AgMnInSe3 (P1)

This crystal was modelled from AgMnInTe3 (Cm; itself a constructed crystal) by replacing Te by Se.

Our DFT code relaxed the cell in PBEsol, with our DFT code's soft PAW datasets, plane waves to 420 eV, Gaussian smearing of 0.02 eV. A copy was also relaxed with the hybrid HSE06 (our DFT code) and the machine-learned potential PET-OMat-S.

Computing times, on virtual CPUs of a shared AMD EPYC server
Method | k-points | One run
PBEsol (our DFT code) | 4×4×3 | 3.9 min on 1 CPU
r2SCAN (our DFT code) | 4×4×3 | 3 min on 2 CPUs
MVS (VASP) | 4×4×3 | not given
HSE06 (our DFT code) | 2×2×2 | 2 min on 2 CPUs
PET-OMat-S | n/a | under 1 s on 1 CPU
PBEsol+DMFT (w2dynamics) | 8×6×6 | not given
One run is the wall time to compute the 12-atom cell from scratch, at fixed geometry with those k-points, plus any analysis of its bands, orbitals and charges, which differs between methods. Semilocal runs correct the energies, forces and stresses of HSE06 (our DFT code) for a coarse k-mesh, and a single run's time leaves them out. DMFT's k-points and times are for primitive cells, which can have fewer atoms, and one run covers its bands and all the iterations of its loop.

The relaxed crystal lies within 0.1 Å of the higher symmetry Cm. In a test of crystals so near a higher symmetry, about one in twenty had stopped over 1 meV per atom short of its minimum. The formation energy's elemental references include antiferromagnetic fcc Mn. The HSE06 k-mesh is coarse, which can put its gap about 0.05 eV off. Bulk AgMnInSe3 was computed with one antiparallel order, which can lower its symmetry. At its relaxed geometry under PBEsol, the parallel order ends about 85 meV per magnetic atom higher, and no other order was tried.

data_AgMnInSe3
_symmetry_space_group_name_H-M 'P1'
_symmetry_Int_Tables_number 1
_cell_length_a 4.169
_cell_length_b 5.934
_cell_length_c 7.233
_cell_angle_alpha 113.9
_cell_angle_beta 106.74
_cell_angle_gamma 90.01
loop_
_atom_site_label
_atom_site_fract_x
_atom_site_fract_y
_atom_site_fract_z
Mn1 0.3398 0.3396 0.6771
Ag1 0.9987 0.0077 0.0001
In1 0.6671 0.6864 0.335
Se1 0.1746 0.422 0.3499
Se2 0.4929 0.7422 0.9881
Se3 0.8367 0.1117 0.6696

Band gap (eV): PBEsol gives 0.27, HSE06 gives 1.21
Formation energy (eV/atom): PBEsol gives −0.329, HSE06 gives −0.709, PET-OMat-S gives −0.422
Volume per atom (Å³): PBEsol gives 25.87, HSE06 gives 27.49, PET-OMat-S gives 27.71
Bulk modulus (GPa): PBEsol gives 53, PET-OMat-S gives 45
Harmonic-mean electron mass (m_e): HSE06 gives 0.160

The PBEsol gap is so narrow that the bands may be crossed or inverted. Dynamical mean-field theory (PBEsol+DMFT in w2dynamics; U = 6 eV and J = 0.76 eV on Mn d; a static U of 3 eV on Se p) describes the paramagnet at 600 K. Such results depend on U and J, and a gap is typically 0.6 eV off. The paramagnet is an insulator, whose gap is set by a wide band with few states. It has a gap of about 0.7 eV and unscreened d moments of up to 4.8 μB.

At 0 K, PBEsol finds no imaginary vibration at the zone centre.